Relaxed structures from a DFT study of interstitial O at the coincidence interface of tetragonal MoSi2(110) with Ru(0001)

They can include metastable forms and reference structures, such as a clean host or a free molecule. Learned potentials proposed many of the starting structures, and made any amorphous part.

A periodic cell (Mo42ORu76Si84), relaxed in r2SCAN with the first 40 atoms held:
203
Lattice="11.2827 3.9183 0 2.2264 11.755 0 -0.1415 0.4858 22.0889" pbc="T T T"
Ru 4.517 6.763 18.339
Ru 7.718 11.385 18.328
Ru 2.118 11.882 18.348
Ru 8.414 4.146 18.404
Ru 5.794 4.339 18.433
Ru 3.049 4.601 18.406
Ru 10.044 6.391 18.44
Ru 10.327 11.201 18.42
Ru 9.198 13.716 18.431
Ru 4.152 2.087 18.53
Ru 1.459 2.294 18.458
Ru 1.868 7.049 18.457
Ru 11.603 8.72 18.48
Ru 8.821 8.961 18.473
Ru 7.291 6.722 18.571
Ru 6.128 9.218 18.63
Ru 3.401 9.275 18.559
Ru 4.854 11.588 18.589
Ru 11.992 13.379 18.613
Si 0.218 2.161 20.59
Si 4.746 4.825 20.564
Si 9.343 4.796 20.554
Si 2.537 6.048 20.6
Si 4.74 10 20.601
Si 9.266 10.03 20.606
Si 9.257 12.56 20.561
Mo 2.497 3.477 20.746
Mo 4.809 7.426 20.72
Si 2.464 8.647 20.668
Si 7.117 8.63 20.689
Mo 2.495 11.251 20.725
Mo 6.958 11.342 20.727
Mo 11.532 11.267 20.733
Si 4.717 12.712 20.682
Si 4.84 2.19 20.785
Mo 7.038 3.479 20.784
Si 7.064 5.976 20.786
Mo 9.29 7.379 20.767
Si 11.446 14.008 20.783
Si 11.501 8.676 20.881
Si 3.799 6.258 0.832
Si 6.024 10.169 0.839
Si 3.756 11.46 0.845
Si 8.265 11.471 0.838
Si 1.528 2.329 0.868
Si 6.07 2.341 0.896
Si 3.786 3.634 0.856
Si 8.312 3.631 0.864
Mo 1.539 4.946 0.879
Mo 6.039 4.947 0.886
Mo 10.57 4.934 0.887
Si 8.314 6.247 0.879
Si 1.512 7.546 0.858
Si 10.527 7.539 0.914
Si 6.039 7.555 0.859
Mo 3.781 8.852 0.864
Mo 8.283 8.873 0.867
Si 10.551 10.169 0.855
Mo 6.009 12.783 0.873
Mo 10.538 12.759 0.877
Si 12.813 14.081 0.872
Si 0.399 1.663 3.125
Mo 2.664 2.982 3.135
Mo 7.185 2.98 3.136
Si 4.928 4.293 3.133
Si 9.453 4.291 3.128
Si 2.652 5.588 3.131
Si 7.16 5.586 3.124
Mo 4.913 6.899 3.129
Mo 9.428 6.901 3.138
Si 2.666 8.211 3.114
Si 7.175 8.216 3.112
Si 11.704 8.214 3.131
Si 4.894 9.505 3.116
Si 9.412 9.51 3.118
Mo 2.646 10.814 3.131
Mo 7.158 10.82 3.128
Mo 11.679 10.817 3.13
Si 4.907 12.129 3.128
Si 9.423 12.129 3.124
Si 7.136 13.424 3.13
Si 11.659 13.419 3.119
Si 1.552 2.334 5.401
Si 6.069 2.339 5.398
Si 3.779 3.627 5.403
Si 8.305 3.628 5.389
Mo 1.533 4.94 5.385
Mo 6.05 4.939 5.386
Mo 10.57 4.937 5.39
Si 3.791 6.249 5.377
Si 8.318 6.246 5.387
Si 1.519 7.546 5.381
Si 6.022 7.543 5.376
Si 10.556 7.54 5.387
Mo 3.78 8.859 5.384
Mo 8.301 8.857 5.373
Si 6.046 10.177 5.386
Si 10.574 10.174 5.38
Si 3.765 11.465 5.388
Si 8.276 11.469 5.38
Mo 6.027 12.779 5.389
Mo 10.544 12.778 5.382
Si 12.818 14.088 5.387
Mo 7.188 2.998 7.647
Si 7.169 5.583 7.643
Mo 4.897 6.889 7.622
Mo 9.444 6.891 7.641
Si 7.206 8.223 7.584
Si 4.911 9.507 7.641
Si 9.435 9.518 7.586
Mo 7.166 10.82 7.632
Mo 11.688 10.811 7.633
Si 9.418 12.132 7.65
Si 11.658 13.413 7.624
Si 0.42 1.668 7.678
Mo 2.663 2.986 7.659
Si 4.929 4.292 7.665
Si 9.463 4.282 7.672
Si 2.642 5.581 7.686
Si 2.657 8.204 7.668
Si 11.694 8.199 7.652
Mo 2.663 10.808 7.652
Si 4.914 12.138 7.675
Si 7.141 13.434 7.651
Si 6.056 7.553 9.682
Mo 8.289 8.85 9.819
Si 10.52 10.254 9.818
Mo 10.542 12.758 9.832
Si 8.364 13.991 9.843
Si 12.741 14.05 9.826
Mo 1.486 4.902 9.889
Mo 10.617 4.894 9.881
Mo 6.049 4.997 9.882
Si 8.346 6.152 9.923
Si 10.481 7.599 9.911
Mo 3.819 8.837 9.873
Si 3.8 11.371 9.94
Mo 6.033 12.834 9.889
Si 1.557 2.321 10.021
Si 3.829 3.689 9.957
Si 8.321 3.669 10.047
Si 3.756 6.274 10.028
Si 6.053 10.227 9.963
Si 8.259 11.454 10.025
Si 1.552 7.502 10.074
O 7.392 8.253 11.539
Ru 5.561 2.875 12
Ru 11.471 7.038 11.995
Ru 3.636 12.478 12.035
Ru 2.89 3.034 12.057
Ru 8.908 7.168 12.104
Ru 5.706 7.422 12.124
Ru 10.3 9.551 12.054
Ru 7.552 10.086 12.15
Ru 2.129 10.219 12.083
Ru 7.225 5.022 12.206
Ru 4.397 5.233 12.192
Ru 3.184 7.735 12.248
Ru 4.799 10.044 12.155
Ru 11.745 11.903 12.191
Ru 9.153 12.133 12.226
Ru 10.597 14.311 12.186
Ru 9.875 4.81 12.309
Ru 1.734 5.553 12.292
Ru 6.343 12.263 12.31
Ru 7.289 6.66 14.229
Ru 11.563 8.693 14.247
Ru 6.084 9.119 14.225
Ru 10.377 11.125 14.241
Ru 4.199 2.12 14.265
Ru 1.487 2.309 14.259
Ru 8.456 4.151 14.348
Ru 5.784 4.369 14.281
Ru 2.986 4.546 14.276
Ru 10.063 6.453 14.263
Ru 4.517 6.823 14.278
Ru 8.832 8.905 14.252
Ru 3.377 9.339 14.282
Ru 7.649 11.4 14.339
Ru 4.891 11.597 14.288
Ru 2.193 11.784 14.256
Ru 11.953 13.46 14.256
Ru 9.149 13.715 14.253
Ru 1.8 7.086 14.353
Ru 9.901 4.867 16.301
Ru 4.447 5.222 16.293
Ru 8.719 7.34 16.343
Ru 9.102 12.105 16.287
Ru 5.603 2.787 16.375
Ru 2.893 2.991 16.353
Ru 7.17 5.132 16.382
Ru 1.702 5.482 16.385
Ru 11.468 7.123 16.379
Ru 5.982 7.551 16.373
Ru 3.257 7.777 16.367
Ru 10.246 9.575 16.368
Ru 7.504 9.773 16.354
Ru 4.801 10.004 16.365
Ru 2.07 10.221 16.383
Ru 11.773 11.877 16.352
Ru 6.312 12.286 16.393
Ru 3.603 12.479 16.358
Ru 10.643 14.299 16.376

A periodic cell (Mo42ORu76Si84), relaxed in r2SCAN with the first 40 atoms held:
203
Lattice="11.2827 3.9183 0 2.2264 11.755 0 -0.1415 0.4858 22.0889" pbc="T T T"
Ru 4.517 6.763 18.339
Ru 7.718 11.385 18.328
Ru 2.118 11.882 18.348
Ru 8.414 4.146 18.404
Ru 5.794 4.339 18.433
Ru 3.049 4.601 18.406
Ru 10.044 6.391 18.44
Ru 10.327 11.201 18.42
Ru 9.198 13.716 18.431
Ru 4.152 2.087 18.53
Ru 1.459 2.294 18.458
Ru 1.868 7.049 18.457
Ru 11.603 8.72 18.48
Ru 8.821 8.961 18.473
Ru 7.291 6.722 18.571
Ru 6.128 9.218 18.63
Ru 3.401 9.275 18.559
Ru 4.854 11.588 18.589
Ru 11.992 13.379 18.613
Si 0.218 2.161 20.59
Si 4.746 4.825 20.564
Si 9.343 4.796 20.554
Si 2.537 6.048 20.6
Si 4.74 10 20.601
Si 9.266 10.03 20.606
Si 9.257 12.56 20.561
Mo 2.497 3.477 20.746
Mo 4.809 7.426 20.72
Si 2.464 8.647 20.668
Si 7.117 8.63 20.689
Mo 2.495 11.251 20.725
Mo 6.958 11.342 20.727
Mo 11.532 11.267 20.733
Si 4.717 12.712 20.682
Si 4.84 2.19 20.785
Mo 7.038 3.479 20.784
Si 7.064 5.976 20.786
Mo 9.29 7.379 20.767
Si 11.446 14.008 20.783
Si 11.501 8.676 20.881
Si 3.795 6.258 0.83
Si 6.019 10.168 0.837
Si 3.752 11.46 0.841
Si 8.261 11.469 0.835
Si 1.524 2.329 0.863
Si 6.064 2.34 0.888
Si 3.781 3.635 0.853
Si 8.31 3.632 0.855
Mo 1.536 4.947 0.877
Mo 6.033 4.948 0.879
Mo 10.567 4.935 0.878
Si 8.31 6.249 0.877
Si 1.508 7.545 0.857
Si 10.524 7.54 0.912
Si 6.035 7.556 0.858
Mo 3.777 8.851 0.86
Mo 8.279 8.872 0.865
Si 10.546 10.169 0.854
Mo 6.003 12.782 0.866
Mo 10.534 12.756 0.871
Si 12.81 14.08 0.868
Si 0.393 1.666 3.117
Mo 2.655 2.982 3.125
Mo 7.176 2.98 3.112
Si 4.917 4.292 3.123
Si 9.447 4.293 3.111
Si 2.644 5.589 3.13
Si 7.155 5.587 3.114
Mo 4.904 6.898 3.125
Mo 9.42 6.902 3.131
Si 2.657 8.21 3.111
Si 7.168 8.216 3.114
Si 11.695 8.215 3.129
Si 4.887 9.504 3.111
Si 9.403 9.51 3.119
Mo 2.639 10.814 3.122
Mo 7.148 10.818 3.12
Mo 11.67 10.816 3.126
Si 4.897 12.127 3.121
Si 9.411 12.125 3.116
Si 7.125 13.421 3.113
Si 11.651 13.419 3.109
Si 6.036 2.323 5.343
Si 8.31 3.64 5.345
Si 1.54 2.334 5.389
Si 3.767 3.625 5.392
Mo 1.52 4.944 5.383
Mo 6.035 4.941 5.366
Mo 10.563 4.941 5.368
Si 3.781 6.249 5.376
Si 8.307 6.25 5.381
Si 1.507 7.545 5.376
Si 6.014 7.543 5.375
Si 10.542 7.544 5.389
Mo 3.771 8.853 5.378
Mo 8.288 8.857 5.371
Si 6.034 10.172 5.383
Si 10.555 10.172 5.383
Si 3.755 11.465 5.378
Si 8.261 11.463 5.382
Mo 6.012 12.775 5.37
Mo 10.533 12.775 5.363
Si 12.808 14.09 5.372
Mo 7.176 2.994 7.469
Mo 2.64 2.983 7.648
Si 4.898 4.286 7.632
Si 9.434 4.287 7.645
Si 7.172 5.599 7.629
Mo 4.892 6.889 7.637
Mo 9.432 6.9 7.634
Si 7.181 8.215 7.599
Si 4.901 9.508 7.646
Si 9.405 9.511 7.633
Mo 2.66 10.811 7.634
Mo 7.142 10.811 7.632
Mo 11.674 10.818 7.637
Si 4.902 12.133 7.649
Si 9.388 12.122 7.633
Si 11.669 13.423 7.59
Si 0.407 1.672 7.654
Si 2.635 5.579 7.68
Si 2.645 8.204 7.654
Si 11.678 8.2 7.651
Si 7.152 13.438 7.652
O 7.209 3.045 9.55
Si 6.055 7.563 9.743
Mo 10.586 4.921 9.849
Mo 8.284 8.848 9.837
Si 10.536 10.258 9.842
Mo 10.57 12.755 9.816
Si 12.726 14.078 9.801
Si 3.831 3.665 9.928
Mo 1.486 4.897 9.887
Mo 6.017 5.006 9.869
Si 10.459 7.614 9.909
Mo 3.777 8.846 9.862
Si 3.779 11.356 9.917
Mo 6.004 12.81 9.857
Si 1.546 2.333 10.005
Si 8.288 6.241 9.966
Si 3.755 6.273 10.02
Si 1.548 7.493 10.046
Si 6.049 10.144 10.032
Si 8.237 11.341 10.012
Si 8.273 13.684 10.292
Si 8.491 3.849 10.497
Ru 2.88 3.045 12.035
Ru 11.42 7.022 11.979
Ru 3.635 12.488 11.985
Ru 8.729 7.282 12.144
Ru 10.259 9.527 12.058
Ru 2.115 10.218 12.095
Ru 5.542 2.903 12.229
Ru 7.203 5.088 12.221
Ru 4.419 5.282 12.174
Ru 5.958 7.517 12.153
Ru 3.229 7.724 12.213
Ru 7.51 9.843 12.178
Ru 4.811 10.03 12.162
Ru 11.768 11.873 12.173
Ru 9.118 12.095 12.189
Ru 9.894 4.861 12.331
Ru 1.762 5.552 12.277
Ru 6.376 12.22 12.269
Ru 10.613 14.207 12.294
Ru 11.575 8.693 14.229
Ru 6.088 9.119 14.245
Ru 10.388 11.126 14.245
Ru 4.176 2.088 14.284
Ru 1.477 2.312 14.251
Ru 8.453 4.147 14.349
Ru 5.79 4.406 14.319
Ru 3.005 4.551 14.264
Ru 10.048 6.489 14.269
Ru 7.307 6.69 14.276
Ru 4.567 6.851 14.257
Ru 1.83 7.078 14.343
Ru 8.838 8.91 14.269
Ru 3.379 9.333 14.277
Ru 7.656 11.365 14.325
Ru 4.899 11.601 14.266
Ru 2.203 11.782 14.253
Ru 11.986 13.43 14.284
Ru 9.131 13.684 14.303
Ru 9.907 4.872 16.291
Ru 4.442 5.243 16.287
Ru 9.1 12.087 16.289
Ru 5.596 2.79 16.389
Ru 2.889 2.996 16.35
Ru 7.177 5.135 16.401
Ru 1.709 5.477 16.377
Ru 11.468 7.127 16.375
Ru 8.729 7.342 16.364
Ru 5.983 7.556 16.392
Ru 3.271 7.772 16.36
Ru 10.26 9.581 16.378
Ru 7.506 9.775 16.363
Ru 4.792 10.015 16.37
Ru 2.08 10.224 16.39
Ru 11.782 11.864 16.354
Ru 6.314 12.269 16.387
Ru 3.608 12.482 16.35
Ru 10.652 14.293 16.385

A periodic cell (Mo42ORu76Si84), relaxed in r2SCAN with the first 40 atoms held:
203
Lattice="11.2827 3.9183 0 2.2264 11.755 0 -0.1415 0.4858 22.0889" pbc="T T T"
Ru 4.517 6.763 18.339
Ru 7.718 11.385 18.328
Ru 2.118 11.882 18.348
Ru 8.414 4.146 18.404
Ru 5.794 4.339 18.433
Ru 3.049 4.601 18.406
Ru 10.044 6.391 18.44
Ru 10.327 11.201 18.42
Ru 9.198 13.716 18.431
Ru 4.152 2.087 18.53
Ru 1.459 2.294 18.458
Ru 1.868 7.049 18.457
Ru 11.603 8.72 18.48
Ru 8.821 8.961 18.473
Ru 7.291 6.722 18.571
Ru 6.128 9.218 18.63
Ru 3.401 9.275 18.559
Ru 4.854 11.588 18.589
Ru 11.992 13.379 18.613
Si 0.218 2.161 20.59
Si 4.746 4.825 20.564
Si 9.343 4.796 20.554
Si 2.537 6.048 20.6
Si 4.74 10 20.601
Si 9.266 10.03 20.606
Si 9.257 12.56 20.561
Mo 2.497 3.477 20.746
Mo 4.809 7.426 20.72
Si 2.464 8.647 20.668
Si 7.117 8.63 20.689
Mo 2.495 11.251 20.725
Mo 6.958 11.342 20.727
Mo 11.532 11.267 20.733
Si 4.717 12.712 20.682
Si 4.84 2.19 20.785
Mo 7.038 3.479 20.784
Si 7.064 5.976 20.786
Mo 9.29 7.379 20.767
Si 11.446 14.008 20.783
Si 11.501 8.676 20.881
Si 3.795 6.251 0.832
Si 6.02 10.162 0.839
Si 3.752 11.452 0.846
Si 8.261 11.463 0.84
Si 1.524 2.322 0.867
Si 6.066 2.334 0.896
Si 3.781 3.627 0.857
Si 8.309 3.624 0.864
Mo 1.535 4.94 0.881
Mo 6.034 4.94 0.886
Mo 10.565 4.926 0.887
Si 8.31 6.241 0.88
Si 1.508 7.539 0.861
Si 6.035 7.549 0.861
Si 10.523 7.531 0.914
Mo 3.777 8.844 0.866
Mo 8.279 8.866 0.87
Si 10.546 10.162 0.856
Mo 6.005 12.776 0.874
Mo 10.534 12.751 0.877
Si 12.809 14.074 0.873
Si 0.391 1.649 3.126
Mo 2.656 2.968 3.134
Mo 7.177 2.967 3.136
Si 4.92 4.28 3.13
Si 9.446 4.278 3.128
Si 2.643 5.575 3.133
Si 7.154 5.573 3.123
Mo 4.905 6.885 3.131
Mo 9.42 6.888 3.14
Si 2.658 8.198 3.117
Si 7.169 8.203 3.117
Si 11.694 8.2 3.132
Si 4.887 9.491 3.118
Si 9.404 9.497 3.123
Mo 2.638 10.8 3.134
Mo 7.15 10.806 3.131
Mo 11.671 10.802 3.133
Si 4.898 12.115 3.129
Si 9.415 12.114 3.127
Si 7.128 13.41 3.13
Si 11.651 13.404 3.122
Si 1.538 2.313 5.399
Si 6.059 2.317 5.393
Si 3.766 3.605 5.393
Si 8.296 3.608 5.388
Mo 1.519 4.92 5.387
Mo 6.038 4.923 5.383
Mo 10.561 4.918 5.392
Si 3.783 6.232 5.378
Si 8.308 6.226 5.388
Si 1.505 7.526 5.384
Si 6.012 7.524 5.375
Si 10.54 7.521 5.395
Mo 3.771 8.836 5.39
Mo 8.289 8.836 5.379
Si 6.035 10.158 5.392
Si 10.556 10.152 5.392
Si 3.755 11.444 5.394
Si 8.264 11.447 5.39
Mo 6.013 12.76 5.388
Mo 10.534 12.756 5.383
Si 12.809 14.069 5.39
Mo 7.185 2.959 7.633
Si 4.913 4.254 7.632
Si 7.165 5.547 7.646
Mo 4.886 6.863 7.645
Mo 9.428 6.859 7.65
Si 7.196 8.198 7.584
Si 9.397 9.489 7.64
Mo 7.145 10.799 7.633
Mo 11.671 10.788 7.637
Si 7.127 13.4 7.644
Si 11.647 13.39 7.627
Si 0.408 1.645 7.683
Mo 2.648 2.963 7.654
Si 9.454 4.257 7.676
Si 2.619 5.549 7.662
Si 2.645 8.186 7.665
Si 11.67 8.175 7.658
Si 4.906 9.486 7.656
Mo 2.653 10.784 7.659
Si 4.902 12.109 7.68
Si 9.401 12.102 7.657
Si 6.088 7.584 9.675
Mo 6.037 4.887 9.829
Mo 8.264 8.833 9.846
Si 10.495 10.236 9.826
Mo 10.529 12.739 9.836
Si 8.343 13.967 9.823
Si 12.735 14.027 9.845
Si 3.808 3.617 9.931
Mo 1.46 4.89 9.889
Mo 10.615 4.878 9.885
Si 3.641 6.27 9.908
Si 10.448 7.601 9.916
Mo 3.805 8.811 9.886
Si 3.794 11.349 9.95
Mo 6.016 12.805 9.889
Si 1.54 2.311 10.02
Si 8.32 3.628 10.032
Si 8.349 6.179 9.977
Si 1.511 7.497 10.058
Si 6.067 10.169 10.052
Si 8.231 11.42 10.073
O 5.914 5.971 11.521
Ru 5.582 2.808 12.014
Ru 4.201 5.187 12.036
Ru 11.427 7.04 11.975
Ru 3.619 12.498 12.032
Ru 2.87 2.999 12.08
Ru 8.75 7.302 12.143
Ru 5.969 7.836 12.125
Ru 10.252 9.535 12.058
Ru 2.131 10.244 12.103
Ru 7.401 4.912 12.181
Ru 3.21 7.741 12.224
Ru 7.531 9.893 12.201
Ru 4.787 10.084 12.192
Ru 11.78 11.891 12.196
Ru 9.148 12.12 12.218
Ru 10.613 14.258 12.203
Ru 9.898 4.867 12.312
Ru 1.682 5.569 12.302
Ru 6.388 12.235 12.294
Ru 2.996 4.562 14.244
Ru 7.295 6.677 14.226
Ru 4.575 6.851 14.222
Ru 11.549 8.696 14.25
Ru 10.387 11.133 14.242
Ru 4.208 2.113 14.26
Ru 1.475 2.314 14.26
Ru 5.767 4.379 14.253
Ru 10.05 6.478 14.268
Ru 8.836 8.911 14.274
Ru 6.097 9.178 14.278
Ru 3.374 9.334 14.282
Ru 7.661 11.395 14.343
Ru 4.896 11.627 14.289
Ru 2.197 11.802 14.259
Ru 11.966 13.455 14.262
Ru 9.146 13.709 14.254
Ru 8.473 4.143 14.351
Ru 1.825 7.086 14.352
Ru 2.894 3.004 16.35
Ru 9.904 4.873 16.303
Ru 4.447 5.244 16.264
Ru 8.713 7.339 16.345
Ru 3.281 7.767 16.35
Ru 9.107 12.106 16.285
Ru 5.603 2.803 16.358
Ru 7.164 5.126 16.376
Ru 1.709 5.479 16.381
Ru 11.463 7.13 16.381
Ru 5.984 7.56 16.374
Ru 10.256 9.586 16.381
Ru 7.515 9.781 16.374
Ru 4.786 10.027 16.385
Ru 2.074 10.224 16.386
Ru 11.781 11.877 16.352
Ru 6.32 12.29 16.391
Ru 3.604 12.489 16.36
Ru 10.65 14.297 16.381

A periodic cell (Mo42ORu76Si84), relaxed in r2SCAN with the first 40 atoms held:
203
Lattice="11.2827 3.9183 0 2.2264 11.755 0 -0.1415 0.4858 22.0889" pbc="T T T"
Ru 4.517 6.763 18.339
Ru 7.718 11.385 18.328
Ru 2.118 11.882 18.348
Ru 8.414 4.146 18.404
Ru 5.794 4.339 18.433
Ru 3.049 4.601 18.406
Ru 10.044 6.391 18.44
Ru 10.327 11.201 18.42
Ru 9.198 13.716 18.431
Ru 4.152 2.087 18.53
Ru 1.459 2.294 18.458
Ru 1.868 7.049 18.457
Ru 11.603 8.72 18.48
Ru 8.821 8.961 18.473
Ru 7.291 6.722 18.571
Ru 6.128 9.218 18.63
Ru 3.401 9.275 18.559
Ru 4.854 11.588 18.589
Ru 11.992 13.379 18.613
Si 0.218 2.161 20.59
Si 4.746 4.825 20.564
Si 9.343 4.796 20.554
Si 2.537 6.048 20.6
Si 4.74 10 20.601
Si 9.266 10.03 20.606
Si 9.257 12.56 20.561
Mo 2.497 3.477 20.746
Mo 4.809 7.426 20.72
Si 2.464 8.647 20.668
Si 7.117 8.63 20.689
Mo 2.495 11.251 20.725
Mo 6.958 11.342 20.727
Mo 11.532 11.267 20.733
Si 4.717 12.712 20.682
Si 4.84 2.19 20.785
Mo 7.038 3.479 20.784
Si 7.064 5.976 20.786
Mo 9.29 7.379 20.767
Si 11.446 14.008 20.783
Si 11.501 8.676 20.881
Si 3.789 6.26 0.831
Si 6.013 10.169 0.835
Si 3.745 11.462 0.841
Si 8.255 11.472 0.836
Si 1.517 2.332 0.864
Si 6.06 2.344 0.891
Si 3.775 3.637 0.854
Si 8.303 3.634 0.86
Mo 1.53 4.949 0.878
Mo 6.028 4.949 0.881
Mo 10.559 4.936 0.881
Si 8.304 6.251 0.878
Si 1.502 7.547 0.857
Si 10.517 7.542 0.913
Si 6.029 7.558 0.858
Mo 3.77 8.853 0.86
Mo 8.273 8.875 0.866
Si 10.54 10.171 0.853
Mo 5.998 12.785 0.867
Mo 10.527 12.76 0.872
Si 12.802 14.082 0.868
Si 0.379 1.669 3.121
Mo 2.644 2.987 3.127
Mo 7.166 2.985 3.126
Si 4.909 4.3 3.126
Si 9.434 4.298 3.12
Si 2.633 5.593 3.131
Si 7.142 5.593 3.119
Mo 4.893 6.904 3.125
Mo 9.41 6.906 3.132
Si 2.645 8.214 3.11
Si 7.157 8.221 3.113
Si 11.683 8.219 3.131
Si 4.875 9.508 3.111
Si 9.392 9.514 3.119
Mo 2.624 10.818 3.122
Mo 7.136 10.824 3.12
Mo 11.659 10.82 3.127
Si 4.882 12.131 3.112
Si 9.403 12.131 3.118
Si 7.117 13.429 3.118
Si 11.64 13.422 3.112
Si 1.52 2.341 5.389
Si 6.043 2.348 5.373
Si 3.75 3.642 5.392
Si 8.283 3.639 5.372
Mo 1.506 4.945 5.386
Mo 10.545 4.947 5.379
Mo 6.022 4.95 5.373
Si 3.766 6.261 5.377
Si 8.292 6.257 5.382
Si 10.525 7.549 5.395
Si 1.488 7.551 5.378
Si 5.999 7.551 5.377
Mo 3.749 8.863 5.372
Mo 8.277 8.859 5.365
Si 6.017 10.176 5.384
Si 10.54 10.176 5.385
Si 3.732 11.469 5.374
Si 8.244 11.467 5.37
Mo 5.988 12.788 5.362
Mo 10.514 12.782 5.371
Si 12.786 14.094 5.378
Mo 7.165 3.015 7.594
Si 4.898 4.325 7.64
Si 7.159 5.612 7.635
Mo 4.872 6.915 7.631
Mo 9.414 6.899 7.637
Si 7.17 8.231 7.593
Si 4.876 9.516 7.638
Si 9.374 9.518 7.636
Mo 2.616 10.816 7.628
Mo 7.119 10.817 7.595
Mo 11.652 10.822 7.631
Si 4.858 12.118 7.64
Si 9.401 12.103 7.613
Si 7.046 13.429 7.555
Si 11.628 13.429 7.617
Si 0.384 1.677 7.675
Mo 2.638 3.003 7.667
Si 9.427 4.301 7.673
Si 2.609 5.598 7.683
Si 2.622 8.213 7.652
Si 11.649 8.214 7.655
Si 8.318 13.625 9.513
Si 6.035 7.628 9.728
Mo 6.037 5.068 9.805
Mo 8.262 8.885 9.84
Si 10.475 10.284 9.826
Mo 5.929 12.717 9.826
Mo 10.512 12.785 9.836
Si 12.698 14.079 9.834
Si 3.722 3.738 9.926
Mo 1.428 4.916 9.887
Mo 10.58 4.915 9.879
Si 10.425 7.615 9.929
Mo 3.753 8.845 9.855
Si 3.759 11.342 9.916
Si 1.519 2.324 10.017
Si 8.272 6.238 10.018
Si 3.731 6.279 10.041
Si 1.524 7.5 10.045
Si 6.006 10.148 10.001
Si 8.283 3.705 10.055
Si 8.139 11.373 10.219
O 5.403 3.122 10.376
Ru 2.911 3.029 12.047
Ru 11.438 7.037 11.991
Ru 10.28 9.517 12.038
Ru 3.676 12.495 11.991
Ru 8.743 7.299 12.149
Ru 5.974 7.488 12.14
Ru 2.132 10.233 12.09
Ru 7.227 5.035 12.212
Ru 4.45 5.285 12.192
Ru 3.247 7.734 12.22
Ru 7.517 9.832 12.196
Ru 4.823 10.021 12.159
Ru 11.783 11.902 12.177
Ru 9.172 12.108 12.249
Ru 10.601 14.29 12.209
Ru 9.85 4.858 12.281
Ru 1.778 5.56 12.27
Ru 6.406 12.251 12.258
Ru 5.623 2.833 12.372
Ru 11.588 8.691 14.23
Ru 6.093 9.11 14.246
Ru 10.405 11.113 14.247
Ru 2.195 11.799 14.233
Ru 4.182 2.093 14.297
Ru 1.479 2.307 14.257
Ru 8.474 4.148 14.346
Ru 5.789 4.409 14.32
Ru 3.005 4.551 14.265
Ru 10.06 6.47 14.254
Ru 7.313 6.663 14.252
Ru 4.578 6.853 14.263
Ru 1.836 7.084 14.339
Ru 8.846 8.913 14.265
Ru 3.384 9.336 14.277
Ru 7.661 11.371 14.327
Ru 4.911 11.604 14.259
Ru 11.97 13.452 14.258
Ru 9.209 13.668 14.31
Ru 9.911 4.872 16.292
Ru 4.444 5.241 16.291
Ru 9.109 12.084 16.294
Ru 3.609 12.478 16.346
Ru 5.607 2.78 16.384
Ru 2.891 2.994 16.354
Ru 7.184 5.133 16.393
Ru 1.711 5.481 16.379
Ru 11.471 7.126 16.375
Ru 8.731 7.34 16.353
Ru 5.991 7.551 16.389
Ru 3.274 7.775 16.359
Ru 10.266 9.576 16.38
Ru 7.509 9.773 16.363
Ru 4.797 10.015 16.366
Ru 2.08 10.225 16.378
Ru 11.791 11.871 16.35
Ru 6.314 12.269 16.385
Ru 10.667 14.3 16.384
